Relaxed structures: P63cm GdInO3(10-10) on Fm-3m MgSe(100)

2 cells of GdInO3(10-10) on 10 of MgSe(100), with [1-210] along [01-2]; the film is strained by −0.9% and −3.6% in the plane and +2.6% along its normal. The learned potential PET-MAD placed the film on the substrate, for up to three pairs of terminations. DFT then relaxed up to 6 Å on each side of the interface, with the rest of the substrate held and the rest of the film rigid, and the same atoms of each slab alone.

The interface (48 Gd, 48 In, 70 Mg, 144 O and 70 Se atoms), relaxed in r2SCAN+rVV10:
380
Lattice="3.8544 11.5633 0 -11.5633 3.8544 0 0 0 53.76" pbc="T T F"
Se -1.921 1.92 6.992
Se -9.63 5.774 6.992
Se -5.775 5.774 6.992
Se -1.921 5.774 6.992
Se -9.63 9.629 6.992
Se -5.775 9.629 6.992
Se -1.921 9.629 6.992
Se 1.934 9.629 6.992
Se -5.775 13.483 6.992
Se -1.921 13.483 6.992
Mg -7.704 3.851 7.205
Mg -3.849 3.851 7.205
Mg 0.005 3.851 7.205
Mg -7.704 7.705 7.205
Mg -3.849 7.705 7.205
Mg 0.005 7.705 7.205
Mg -7.704 11.559 7.205
Mg -3.849 11.559 7.205
Mg 0.005 11.559 7.205
Mg -7.704 15.414 7.205
Mg -5.781 1.928 9.729
Mg -1.926 1.928 9.729
Mg -9.635 5.783 9.729
Mg -5.781 5.783 9.729
Mg -1.926 5.783 9.729
Mg 1.928 5.783 9.729
Mg -5.781 9.637 9.729
Mg -1.926 9.637 9.729
Mg 1.928 9.637 9.729
Mg -5.781 13.492 9.729
Se -7.71 3.852 9.836
Se -3.856 3.852 9.836
Se -0.002 3.852 9.836
Se -7.71 7.706 9.836
Se -3.856 7.706 9.836
Se -0.002 7.706 9.836
Se -7.71 11.561 9.836
Se -3.856 11.561 9.836
Se -0.002 11.561 9.836
Se 3.853 11.561 9.836
Mg 0 0 12.524
Se -5.782 1.927 12.524
Se -1.927 1.927 12.524
Mg -7.709 3.854 12.524
Mg -3.854 3.854 12.524
Mg 0 3.854 12.524
Se -9.636 5.782 12.524
Se -5.782 5.782 12.524
Se -1.927 5.782 12.524
Se 1.927 5.782 12.524
Mg -7.709 7.709 12.524
Mg -3.854 7.709 12.524
Mg 0 7.709 12.524
Se -5.782 9.636 12.524
Se -1.927 9.636 12.524
Se 1.927 9.636 12.524
Mg -7.709 11.563 12.524
Mg -3.854 11.563 12.524
Mg 0 11.563 12.524
Se -5.782 13.491 12.524
Se 0 0 15.249
Mg -5.782 1.927 15.249
Mg -1.927 1.927 15.249
Se -7.709 3.854 15.249
Se -3.854 3.854 15.249
Se 0 3.854 15.249
Mg -9.636 5.782 15.249
Mg -5.782 5.782 15.249
Mg -1.927 5.782 15.249
Mg 1.927 5.782 15.249
Se -7.709 7.709 15.249
Se -3.854 7.709 15.249
Se 0 7.709 15.249
Mg -5.782 9.636 15.249
Mg -1.927 9.636 15.249
Mg 1.927 9.636 15.249
Se -7.709 11.563 15.249
Se -3.854 11.563 15.249
Se 0 11.563 15.249
Mg -5.782 13.491 15.249
Mg 0 0 17.974
Se -5.782 1.927 17.974
Se -1.927 1.927 17.974
Mg -7.709 3.854 17.974
Mg -3.854 3.854 17.974
Mg 0 3.854 17.974
Se -9.636 5.782 17.974
Se -5.782 5.782 17.974
Se -1.927 5.782 17.974
Se 1.927 5.782 17.974
Mg -7.709 7.709 17.974
Mg -3.854 7.709 17.974
Mg 0 7.709 17.974
Se -5.782 9.636 17.974
Se -1.927 9.636 17.974
Se 1.927 9.636 17.974
Mg -7.709 11.563 17.974
Mg -3.854 11.563 17.974
Mg 0 11.563 17.974
Se -5.782 13.491 17.974
Se -0.014 3.823 20.644
Mg -5.84 5.787 20.635
Mg 1.906 9.723 20.625
Se -3.845 11.541 20.612
Se -0.004 0.043 20.686
Se -7.714 7.709 20.688
Se -3.908 7.722 20.674
Se 0.073 7.713 20.659
Mg -9.625 9.555 20.699
Mg -5.862 9.623 20.738
Mg -1.862 9.64 20.675
Se 0.014 11.535 20.652
Se -7.752 11.613 20.715
Mg -5.721 13.575 20.725
Mg -5.683 1.894 20.763
Mg -2.061 1.948 20.796
Se -7.637 3.843 20.811
Se -3.903 3.917 20.824
Mg -9.54 5.781 20.789
Mg -1.949 5.796 20.751
Mg -3.903 11.649 23.117
Mg -0.124 3.812 23.202
Mg 0.179 7.705 23.247
Mg -0.072 0.041 23.253
Mg -3.995 7.732 23.261
Mg -7.54 11.761 23.269
Se -1.956 9.377 23.36
Se -5.676 13.598 23.431
Se -1.984 2.052 23.511
Se 1.83 5.697 23.501
Se -1.873 5.944 23.453
Se -5.913 5.891 23.588
Se -5.769 9.815 23.555
Se -1.761 13.153 23.619
Se -9.812 5.686 23.672
Mg -3.714 4.173 23.806
Se 2.094 9.628 23.808
Mg -7.332 3.412 23.875
Mg -8.221 7.252 24.846
Mg -0.827 11.073 24.844
O -3.961 4.249 25.835
O -7.142 3.424 25.975
In -5.856 5.145 26.142
In 0.768 5.457 26.168
O 0.79 7.56 26.198
O -8.815 8.574 26.213
In 2.464 10.973 26.209
O -1.998 10.295 26.257
O 0.423 11.493 26.256
O -7.096 14.442 26.302
Gd -3.176 2.208 26.373
Gd -9.283 4.254 26.392
O -7.706 6.129 26.383
Gd -1.434 7.999 26.414
O -4.888 8.989 26.422
In -3.945 10.843 26.401
O -1.061 1.456 26.502
Gd -7.001 9.921 26.489
O -5.728 11.768 26.505
O -1.241 5.729 26.571
O -4.82 1.89 27.89
In -6.85 2.385 27.932
O -8.117 11.189 27.945
O -5.179 5.875 28.031
O -2.861 7.555 28.018
In -0.359 2.436 28.142
O 0.71 4.288 28.073
Gd -2.794 5.277 28.083
O -9.988 5.48 28.052
In 1.497 8.161 28.068
O 2.452 10.015 28.137
Gd -6.726 13.057 28.075
Gd -8.615 7.274 28.184
In -4.901 7.986 28.204
Gd -0.938 11.128 28.185
O -3.247 11.851 28.167
O -8.797 2.981 28.258
O -2.346 3.091 28.327
O -0.468 8.886 28.294
O -6.843 8.714 28.405
O -7.808 5.859 29.846
O -1.389 5.938 29.829
O -5.916 11.64 29.838
O 0.55 11.783 29.825
O -6.239 3.109 29.934
O -0.376 1.381 30.002
Gd -3.834 2.449 30.013
Gd -9.572 4.359 30.027
In -5.872 5.205 29.983
In 0.554 5.275 29.965
O 1.517 7.178 29.972
Gd -1.871 8.198 30.032
O -4.255 8.923 30.004
Gd -7.671 10.177 30.031
In -3.955 11.042 29.997
In 2.488 11.066 29.975
O -3.869 4.728 30.176
O -9.083 8.373 30.206
O -1.943 10.495 30.189
O -7.148 14.136 30.152
In -6.812 2.361 31.87
In -0.39 2.366 31.87
O -2.407 2.856 31.872
O -8.709 3.226 31.871
O -0.093 4.485 31.871
Gd -2.398 5.188 31.869
O -9.933 5.685 31.87
O -5.92 6.291 31.869
Gd -8.183 7.116 31.87
O -2.95 7.344 31.87
In -4.885 8.143 31.87
In 1.537 8.147 31.87
O -0.48 8.638 31.872
O -6.782 9.008 31.871
O 1.835 10.266 31.871
Gd -0.471 10.97 31.869
O -8.006 11.467 31.87
O -3.993 12.073 31.869
Gd -6.256 12.898 31.87
O -1.022 13.125 31.87
O -3.846 4.692 33.58
O -9.05 8.338 33.584
O -1.918 10.474 33.58
O -7.123 14.12 33.584
O -0.374 1.353 33.745
Gd -3.795 2.426 33.743
O -6.198 3.159 33.747
Gd -9.568 4.371 33.743
In -5.859 5.252 33.739
In 0.569 5.255 33.744
O 1.553 7.134 33.745
Gd -1.867 8.207 33.743
O -4.271 8.94 33.747
Gd -7.641 10.153 33.743
In -3.932 11.034 33.739
In 2.496 11.037 33.744
O -7.832 5.867 33.911
O -1.365 5.998 33.911
O -5.905 11.649 33.911
O 0.563 11.78 33.911
O -8.797 2.978 35.448
O -2.329 3.105 35.447
O -6.87 8.759 35.448
O -0.402 8.887 35.447
In -6.824 2.361 35.617
In -0.395 2.364 35.613
O 0.588 4.243 35.612
Gd -2.831 5.316 35.614
O -5.234 6.049 35.611
Gd -8.604 7.262 35.614
In -4.896 8.142 35.617
In 1.532 8.146 35.613
O 2.516 10.025 35.612
Gd -0.903 11.098 35.614
O -3.306 11.83 35.611
Gd -6.677 13.044 35.614
O -4.81 1.8 35.778
O -10.013 5.448 35.774
O -2.883 7.582 35.778
O -8.086 11.23 35.774
O -1.056 1.594 37.488
Gd -3.362 2.297 37.486
O -6.884 3.4 37.486
Gd -9.147 4.226 37.487
O -3.913 4.453 37.487
In -5.849 5.252 37.487
In 0.574 5.256 37.487
O -1.444 5.747 37.488
O -7.745 6.117 37.487
O 0.871 7.376 37.488
Gd -1.434 8.079 37.486
O -8.97 8.576 37.487
O -4.957 9.182 37.486
Gd -7.219 10.007 37.487
O -1.986 10.235 37.487
In -3.921 11.034 37.487
In 2.501 11.038 37.487
O 0.484 11.529 37.488
O -5.818 11.899 37.487
O -7.042 14.358 37.487
O -4.809 1.801 39.196
O -10.014 5.448 39.201
O -2.882 7.583 39.196
O -8.087 11.229 39.201
In -6.823 2.361 39.356
In -0.395 2.364 39.361
O 0.589 4.244 39.361
Gd -2.831 5.316 39.36
O -5.235 6.049 39.363
Gd -8.605 7.262 39.359
In -4.896 8.143 39.356
In 1.532 8.146 39.361
O 2.516 10.025 39.361
Gd -0.904 11.098 39.36
O -3.307 11.831 39.363
Gd -6.677 13.044 39.359
O -8.796 2.977 39.527
O -2.328 3.107 39.528
O -6.869 8.758 39.527
O -0.401 8.889 39.528
O -7.833 5.868 41.064
O -1.365 5.996 41.063
O -5.906 11.65 41.064
O 0.562 11.778 41.063
O -0.375 1.353 41.229
Gd -3.794 2.425 41.231
O -6.197 3.158 41.228
Gd -9.568 4.371 41.231
In -5.86 5.252 41.234
In 0.569 5.255 41.23
O 1.552 7.134 41.229
Gd -1.867 8.207 41.231
O -4.27 8.939 41.228
Gd -7.641 10.153 41.231
In -3.933 11.033 41.234
In 2.496 11.037 41.23
O -3.847 4.691 41.395
O -9.05 8.339 41.391
O -1.919 10.473 41.395
O -7.123 14.121 41.391
Gd -2.387 5.179 43.038
Gd -8.169 7.101 43.043
Gd -0.46 10.961 43.038
Gd -6.242 12.883 43.043
In -6.825 2.336 43.063
In -0.381 2.395 43.061
O -2.41 2.837 43.064
O -8.711 3.207 43.064
O -0.093 4.503 43.105
O -9.923 5.7 43.083
O -5.931 6.259 43.108
O -2.951 7.349 43.084
In -4.898 8.117 43.063
In 1.546 8.176 43.061
O -0.483 8.619 43.064
O -6.784 8.988 43.064
O 1.834 10.285 43.105
O -7.996 11.482 43.083
O -4.004 12.041 43.108
O -1.024 13.13 43.084
O -3.854 4.683 44.702
O -9.048 8.377 44.705
O -1.927 10.464 44.702
O -7.12 14.159 44.705
O -0.39 1.386 44.899
O -6.225 3.153 44.9
O 1.538 7.167 44.899
O -4.298 8.934 44.9
Gd -3.804 2.426 44.957
Gd -9.58 4.369 44.96
In -5.909 5.212 44.978
In 0.554 5.33 44.974
Gd -1.877 8.208 44.957
Gd -7.652 10.151 44.96
In -3.982 10.993 44.978
In 2.481 11.111 44.974
O -7.889 5.865 45.095
O -1.42 5.996 45.089
O -5.961 11.646 45.095
O 0.507 11.777 45.089
O -2.232 3.234 46.61
Gd -2.942 5.344 46.562
Gd -8.715 7.299 46.566
O -6.879 8.563 46.611
O -0.304 9.015 46.61
Gd -1.014 11.126 46.562
Gd -6.787 13.08 46.566
O -4.952 14.344 46.611
In -0.333 2.589 46.684
In -4.973 7.939 46.685
In 1.594 8.37 46.684
In -3.046 13.72 46.685
O 0.754 4.394 46.813
O -5.186 5.842 46.816
O 2.681 10.176 46.813
O -3.259 11.623 46.816
O -4.911 1.777 46.886
O -10.078 5.552 46.89
O -2.984 7.558 46.886
O -8.151 11.334 46.89

The strained slab of P63cm GdInO3(10-10) alone (48 Gd, 48 In and 144 O atoms), relaxed in r2SCAN+rVV10:
240
Lattice="3.8544 11.5633 0 -11.5633 3.8544 0 0 0 34.56" pbc="T T F"
O -4.001 4.431 6.89
O -8.988 8.744 6.888
O -2.073 10.213 6.89
O -7.061 14.526 6.889
O -1.041 1.806 6.961
O -6.969 3.285 6.962
O 0.886 7.588 6.96
O -5.042 9.067 6.962
In -5.891 5.088 7.074
In 0.669 5.498 7.074
O -1.328 5.827 7.091
O -7.686 6.022 7.087
In -3.964 10.87 7.074
In 2.596 11.28 7.074
O 0.6 11.608 7.09
O -5.758 11.804 7.087
Gd -3.259 2.352 7.155
Gd -9.072 4.178 7.152
Gd -1.331 8.134 7.155
Gd -7.144 9.96 7.152
O -4.775 1.879 8.688
O -10.003 5.468 8.682
O -2.847 7.661 8.688
O -8.076 11.25 8.682
In -6.826 2.349 8.81
In -0.364 2.468 8.807
Gd -2.835 5.374 8.783
Gd -8.62 7.289 8.78
In -4.899 8.131 8.81
In 1.563 8.25 8.807
Gd -0.908 11.156 8.783
Gd -6.692 13.07 8.78
O 0.651 4.302 8.861
O -5.19 6.055 8.862
O 2.578 10.084 8.861
O -3.263 11.836 8.862
O -8.814 2.986 9.031
O -2.337 3.151 9.034
O -6.887 8.767 9.031
O -0.409 8.933 9.034
O -7.827 5.898 10.53
O -1.363 6.012 10.531
O -5.9 11.68 10.53
O 0.564 11.793 10.531
O -0.374 1.437 10.684
Gd -3.806 2.471 10.741
O -6.214 3.176 10.691
Gd -9.584 4.414 10.736
In -5.867 5.281 10.718
In 0.574 5.324 10.717
O 1.553 7.219 10.684
Gd -1.878 8.253 10.741
O -4.287 8.957 10.691
Gd -7.656 10.196 10.736
In -3.939 11.062 10.718
In 2.501 11.106 10.717
O -3.855 4.758 10.879
O -9.065 8.394 10.878
O -1.928 10.539 10.879
O -7.137 14.175 10.878
In -6.813 2.4 12.582
In -0.39 2.404 12.582
O -2.408 2.895 12.583
O -8.709 3.265 12.582
O -0.093 4.523 12.582
Gd -2.398 5.227 12.581
O -9.934 5.724 12.582
O -5.921 6.33 12.581
Gd -8.184 7.155 12.581
O -2.95 7.382 12.582
In -4.886 8.182 12.582
In 1.537 8.186 12.582
O -0.481 8.677 12.583
O -6.782 9.046 12.582
O 1.834 10.305 12.582
Gd -0.471 11.008 12.581
O -8.007 11.505 12.582
O -3.993 12.111 12.581
Gd -6.256 12.937 12.581
O -1.023 13.164 12.582
O -3.846 4.731 14.291
O -9.051 8.377 14.295
O -1.919 10.512 14.291
O -7.124 14.159 14.295
O -0.375 1.391 14.456
Gd -3.795 2.464 14.455
O -6.199 3.197 14.458
Gd -9.569 4.41 14.454
In -5.86 5.29 14.451
In 0.568 5.293 14.455
O 1.552 7.173 14.456
Gd -1.868 8.246 14.455
O -4.271 8.979 14.458
Gd -7.641 10.191 14.454
In -3.932 11.072 14.451
In 2.496 11.075 14.455
O -7.833 5.906 14.622
O -1.365 6.036 14.623
O -5.906 11.688 14.622
O 0.562 11.818 14.623
O -8.797 3.016 16.159
O -2.33 3.144 16.158
O -6.87 8.798 16.159
O -0.402 8.926 16.158
In -6.824 2.399 16.328
In -0.395 2.403 16.325
O 0.588 4.282 16.324
Gd -2.831 5.354 16.326
O -5.234 6.087 16.323
Gd -8.605 7.301 16.326
In -4.897 8.181 16.328
In 1.532 8.184 16.325
O 2.515 10.063 16.324
Gd -0.904 11.136 16.326
O -3.307 11.869 16.323
Gd -6.678 13.082 16.326
O -4.811 1.839 16.49
O -10.014 5.487 16.485
O -2.883 7.62 16.49
O -8.087 11.268 16.485
O -1.057 1.632 18.199
Gd -3.362 2.336 18.197
O -6.884 3.439 18.197
Gd -9.147 4.264 18.198
O -3.914 4.492 18.198
In -5.849 5.291 18.198
In 0.573 5.295 18.198
O -1.444 5.786 18.2
O -7.746 6.156 18.199
O 0.871 7.414 18.199
Gd -1.435 8.118 18.197
O -8.97 8.614 18.198
O -4.957 9.22 18.197
Gd -7.22 10.046 18.198
O -1.987 10.273 18.198
In -3.922 11.072 18.198
In 2.501 11.077 18.198
O 0.483 11.567 18.2
O -5.818 11.937 18.199
O -7.043 14.396 18.198
O -4.81 1.84 19.908
O -10.014 5.486 19.912
O -2.883 7.621 19.908
O -8.087 11.268 19.912
In -6.823 2.4 20.067
In -0.395 2.403 20.072
O 0.589 4.282 20.073
Gd -2.831 5.355 20.071
O -5.235 6.088 20.075
Gd -8.605 7.3 20.071
In -4.896 8.181 20.067
In 1.532 8.184 20.072
O 2.516 10.064 20.073
Gd -0.904 11.137 20.071
O -3.308 11.869 20.075
Gd -6.678 13.082 20.071
O -8.796 3.015 20.239
O -2.329 3.146 20.239
O -6.869 8.797 20.239
O -0.402 8.927 20.239
O -7.834 5.907 21.775
O -1.366 6.035 21.775
O -5.906 11.688 21.775
O 0.561 11.816 21.775
O -0.376 1.391 21.94
Gd -3.795 2.464 21.942
O -6.198 3.196 21.939
Gd -9.569 4.41 21.942
In -5.86 5.29 21.945
In 0.568 5.293 21.941
O 1.552 7.173 21.94
Gd -1.867 8.245 21.942
O -4.271 8.978 21.939
Gd -7.641 10.191 21.942
In -3.933 11.072 21.945
In 2.496 11.075 21.941
O -3.847 4.729 22.106
O -9.05 8.378 22.102
O -1.92 10.511 22.106
O -7.123 14.159 22.102
Gd -2.388 5.218 23.75
Gd -0.46 10.999 23.75
In -6.826 2.374 23.775
In -0.382 2.433 23.773
O -2.411 2.876 23.776
O -8.711 3.245 23.776
O -0.094 4.542 23.816
O -9.924 5.739 23.795
O -5.931 6.297 23.819
Gd -8.169 7.139 23.754
O -2.951 7.387 23.795
In -4.898 8.156 23.775
In 1.546 8.215 23.773
O -0.483 8.658 23.776
O -6.784 9.027 23.776
O 1.834 10.323 23.816
O -7.996 11.521 23.795
O -4.004 12.079 23.819
Gd -6.242 12.921 23.754
O -1.024 13.169 23.795
O -3.855 4.721 25.413
O -9.048 8.416 25.416
O -1.927 10.503 25.413
O -7.121 14.198 25.416
O -0.39 1.424 25.611
O -6.226 3.191 25.611
O 1.537 7.206 25.611
O -4.298 8.973 25.611
Gd -3.805 2.465 25.668
Gd -9.58 4.407 25.671
In -5.91 5.25 25.689
In 0.553 5.368 25.686
Gd -1.877 8.246 25.668
Gd -7.653 10.189 25.671
In -3.983 11.032 25.689
In 2.48 11.15 25.686
O -7.889 5.903 25.807
O -1.421 6.034 25.801
O -5.962 11.685 25.807
O 0.506 11.816 25.801
O -2.232 3.272 27.322
Gd -2.942 5.383 27.273
Gd -8.715 7.337 27.277
O -6.88 8.601 27.322
O -0.305 9.054 27.322
Gd -1.015 11.164 27.273
Gd -6.788 13.119 27.277
O -4.952 14.383 27.322
In -0.334 2.627 27.395
In -4.974 7.977 27.396
In 1.593 8.409 27.395
In -3.046 13.759 27.396
O 0.753 4.433 27.524
O -5.187 5.88 27.528
O 2.681 10.215 27.524
O -3.26 11.662 27.528
O -4.912 1.815 27.598
O -10.079 5.591 27.601
O -2.985 7.597 27.598
O -8.152 11.373 27.601
